Relaxed structures: CdCl2 on HfS3

In the stack, the two sheets are strained by up to about 3% to share a cell.

The stack (Cd11Cl22Hf16S48), relaxed in r2SCAN+rVV10:
97
Lattice="10.1733 0 0 0.3602 14.0792 0 0 0 26.1512" pbc="T T F"
S 2.22 0.899 6.976
S 4.292 0.858 6.982
S 7.306 0.899 6.976
S 9.378 0.858 6.981
S 2.31 4.419 6.976
S 4.383 4.378 6.982
S 7.396 4.419 6.976
S 9.468 4.377 6.981
S 2.4 7.939 6.976
S 4.473 7.898 6.982
S 7.486 7.939 6.976
S 9.558 7.897 6.982
S 4.563 11.417 6.982
S 9.648 11.417 6.982
S 2.49 11.459 6.976
S 7.576 11.459 6.976
Hf 3.3 2.639 8.551
Hf 8.386 2.638 8.551
Hf 3.39 6.159 8.551
Hf 8.476 6.158 8.551
Hf 3.48 9.678 8.551
Hf 8.566 9.678 8.551
Hf 3.57 13.198 8.552
Hf 8.656 13.198 8.551
S 0.756 2.638 9.447
S 0.85 6.156 9.446
S 0.94 9.677 9.446
S 1.026 13.198 9.447
S 5.843 2.636 9.452
S 5.935 6.158 9.453
S 6.025 9.677 9.455
S 6.114 13.195 9.454
S 3.256 0.88 10.419
S 8.341 0.879 10.421
S 3.348 4.401 10.421
S 8.434 4.398 10.419
S 3.44 7.918 10.422
S 8.525 7.919 10.419
S 3.528 11.438 10.42
S 8.613 11.44 10.421
Hf 0.707 0.883 11.317
Hf 5.794 0.877 11.324
Hf 0.806 4.4 11.318
Hf 5.889 4.399 11.322
Hf 0.903 7.919 11.315
Hf 5.984 7.919 11.327
Hf 0.984 11.441 11.314
Hf 6.069 11.437 11.329
S 1.799 2.619 12.881
S 6.881 2.604 12.885
S 4.81 2.67 12.902
S 9.9 2.666 12.903
S 1.873 6.14 12.919
S 6.972 6.126 12.898
S 4.9 6.189 12.899
S 9.975 6.183 12.859
S 1.967 9.67 12.903
S 4.987 9.699 12.902
S 7.059 9.656 12.915
S 10.068 9.693 12.86
S 2.075 13.19 12.863
S 5.075 13.219 12.905
S 7.148 13.174 12.904
S 10.176 13.215 12.908
Cl 4.646 1.023 16.264
Cl 0.974 2.3 16.292
Cl 7.487 3.599 16.275
Cl 3.818 4.857 16.261
Cl 10.329 6.147 16.295
Cl 6.654 7.435 16.27
Cl 2.996 8.697 16.269
Cl 9.494 9.989 16.29
Cl 5.834 11.268 16.261
Cl 2.16 12.533 16.285
Cl 8.67 13.834 16.276
Cd 0.307 0.168 17.704
Cd 6.817 1.454 17.695
Cd 3.153 2.732 17.695
Cd 9.654 4.011 17.707
Cd 5.987 5.293 17.694
Cd 2.331 6.571 17.696
Cd 8.827 7.852 17.707
Cd 5.163 9.132 17.691
Cd 1.499 10.406 17.702
Cd 8 11.694 17.699
Cd 4.339 12.971 17.692
Cl 2.486 0.595 19.118
Cl 8.987 1.881 19.127
Cl 5.323 3.156 19.121
Cl 1.658 4.437 19.123
Cl 8.158 5.721 19.127
Cl 4.495 6.996 19.121
Cl 0.832 8.279 19.126
Cl 7.33 9.555 19.124
Cl 3.674 10.836 19.119
Cl 10.174 12.118 19.125
Cl 6.508 13.396 19.12
